Relaxed structures: F-43m CdSe(110) on R-3m TlSbTe2(10-14)

3 cells of CdSe(110) on 2 of TlSbTe2(10-14), with [1-10] along [1-210]; the film is strained by +2.9% and +1.5% in the plane and −1.9% along its normal. The learned potential PET-MAD placed the film on the substrate, for up to three pairs of terminations. DFT then relaxed up to 6 Å on each side of the interface, with the rest of the substrate held and the rest of the film rigid, and the same atoms of each slab alone.

The interface (33 Cd, 14 Sb, 33 Se, 28 Te and 14 Tl atoms), relaxed in r2SCAN+rVV10:
122
Lattice="4.4486 0 0 0 18.604 0 0 0 57.6" pbc="T T F"
Tl 4.444 5.963 7.083
Te 2.215 8.529 7.053
Tl 4.444 15.265 7.083
Te 2.215 17.831 7.053
Sb 4.447 1.208 7.335
Te 2.215 3.542 7.3
Sb 4.447 10.51 7.335
Te 2.215 12.844 7.3
Te 4.442 1.358 10.186
Sb 2.216 3.582 10.217
Te 4.442 10.66 10.186
Sb 2.216 12.884 10.217
Tl 2.221 8.142 10.337
Tl 2.221 17.444 10.337
Te 4.444 5.654 10.412
Te 4.444 14.957 10.412
Te 2.224 3.303 13.444
Te 2.224 12.605 13.444
Tl 0 0.792 13.567
Sb 0 5.443 13.567
Tl 0 10.094 13.567
Sb 0 14.745 13.567
Te 2.224 7.583 13.69
Te 2.224 16.885 13.69
Te 0 5.431 16.656
Te 0 14.733 16.656
Tl 2.224 2.92 16.779
Sb 2.224 7.571 16.779
Tl 2.224 12.222 16.779
Sb 2.224 16.873 16.779
Te 0 0.408 16.902
Te 0 9.71 16.902
Te 2.224 7.558 19.868
Te 2.224 16.86 19.868
Sb 0 0.396 19.991
Tl 0 5.047 19.991
Sb 0 9.698 19.991
Tl 0 14.349 19.991
Te 2.224 2.536 20.114
Te 2.224 11.838 20.114
Te 0 0.208 23.049
Te 4.448 9.599 22.988
Sb 2.224 11.699 23.14
Sb 2.224 2.231 23.171
Tl 2.224 16.303 23.154
Te 4.448 4.489 23.395
Te 4.448 13.839 23.377
Tl 2.224 6.981 23.462
Te 2.225 1.924 26.098
Sb 4.448 4.034 26.285
Tl 0.004 8.601 26.388
Te 2.222 16.238 26.361
Te 2.222 11.85 26.541
Sb 4.446 14.038 26.465
Te 2.225 6.066 26.964
Tl 4.448 0.002 27.621
Se 4.447 2.95 29.227
Cd 2.222 10.616 29.18
Se 4.446 9.162 29.265
Se 4.446 14.79 29.314
Cd 2.222 16.212 29.283
Cd 2.223 4.414 29.373
Se 2.219 18.22 31.087
Cd 4.443 1.171 31.225
Cd 4.444 7.473 31.278
Se 2.219 6.016 31.44
Se 2.22 12.033 31.422
Cd 4.444 13.426 31.567
Se 4.441 2.734 33.384
Cd 2.216 4.253 33.434
Cd 2.217 16.744 33.36
Se 4.441 8.977 33.474
Cd 2.217 10.4 33.488
Se 4.441 15.257 33.468
Cd 4.441 1.167 35.544
Se 2.216 5.874 35.543
Cd 4.441 7.368 35.544
Se 2.216 12.075 35.543
Cd 4.441 13.569 35.544
Se 2.216 18.276 35.543
Se 4.441 2.773 37.662
Cd 2.216 4.267 37.662
Se 4.441 8.974 37.662
Cd 2.216 10.469 37.662
Se 4.441 15.176 37.662
Cd 2.216 16.67 37.662
Cd 4.441 1.167 39.781
Se 2.216 5.874 39.78
Cd 4.441 7.368 39.781
Se 2.216 12.075 39.78
Cd 4.441 13.569 39.781
Se 2.216 18.276 39.78
Se 4.441 2.773 41.899
Cd 2.216 4.267 41.899
Se 4.441 8.974 41.899
Cd 2.216 10.469 41.899
Se 4.441 15.176 41.899
Cd 2.216 16.67 41.899
Cd 4.441 1.167 44.018
Se 2.216 5.874 44.017
Cd 4.441 7.368 44.018
Se 2.216 12.075 44.017
Cd 4.441 13.569 44.018
Se 2.216 18.276 44.017
Cd 2.221 4.233 46.086
Cd 2.221 10.434 46.086
Cd 2.221 16.635 46.086
Se 4.444 2.736 46.162
Se 4.444 8.937 46.162
Se 4.444 15.138 46.162
Se 2.222 5.849 48.218
Se 2.222 12.05 48.218
Se 2.222 18.252 48.218
Cd 0 1.14 48.346
Cd 0 7.341 48.346
Cd 0 13.542 48.346
Cd 2.224 3.788 49.823
Cd 2.224 9.989 49.823
Cd 2.224 16.191 49.823
Se 0 2.622 50.514
Se 0 8.823 50.514
Se 0 15.025 50.514

The strained slab of F-43m CdSe(110) alone (33 Cd and 33 Se atoms), relaxed in r2SCAN+rVV10:
66
Lattice="4.4486 0 0 0 18.604 0 0 0 34.56" pbc="T T F"
Se 4.434 2.626 6.549
Se 4.438 8.828 6.55
Se 4.436 15.029 6.55
Cd 2.209 3.79 7.238
Cd 2.214 9.991 7.239
Cd 2.211 16.193 7.242
Cd 4.431 1.142 8.715
Cd 4.436 7.341 8.713
Cd 4.437 13.543 8.713
Se 2.21 5.852 8.842
Se 2.212 12.053 8.842
Se 2.206 18.256 8.843
Se 4.436 2.739 10.895
Se 4.434 8.939 10.894
Se 4.433 15.141 10.895
Cd 2.215 4.235 10.973
Cd 2.211 10.435 10.972
Cd 2.21 16.637 10.972
Cd 4.432 1.17 13.041
Se 2.207 5.877 13.04
Cd 4.432 7.372 13.041
Se 2.207 12.079 13.04
Cd 4.432 13.573 13.041
Se 2.207 18.28 13.04
Se 4.431 2.777 15.159
Cd 2.207 4.271 15.159
Se 4.431 8.978 15.159
Cd 2.207 10.472 15.159
Se 4.431 15.179 15.159
Cd 2.207 16.674 15.159
Cd 4.432 1.17 17.278
Se 2.207 5.877 17.277
Cd 4.432 7.372 17.278
Se 2.207 12.079 17.277
Cd 4.432 13.573 17.278
Se 2.207 18.28 17.277
Se 4.431 2.777 19.396
Cd 2.207 4.271 19.396
Se 4.431 8.978 19.396
Cd 2.207 10.472 19.396
Se 4.431 15.179 19.396
Cd 2.207 16.674 19.396
Cd 4.432 1.17 21.515
Se 2.207 5.877 21.514
Cd 4.432 7.372 21.515
Se 2.207 12.079 21.514
Cd 4.432 13.573 21.515
Se 2.207 18.28 21.514
Cd 2.212 4.236 23.583
Cd 2.212 10.438 23.583
Cd 2.212 16.639 23.583
Se 4.435 2.739 23.659
Se 4.435 8.941 23.659
Se 4.435 15.142 23.659
Se 2.213 5.853 25.715
Se 2.213 12.054 25.715
Se 2.213 18.255 25.715
Cd 4.439 1.143 25.844
Cd 4.439 7.345 25.844
Cd 4.439 13.546 25.844
Cd 2.215 3.792 27.32
Cd 2.215 9.993 27.32
Cd 2.215 16.195 27.32
Se 4.44 2.626 28.011
Se 4.44 8.827 28.011
Se 4.44 15.028 28.011
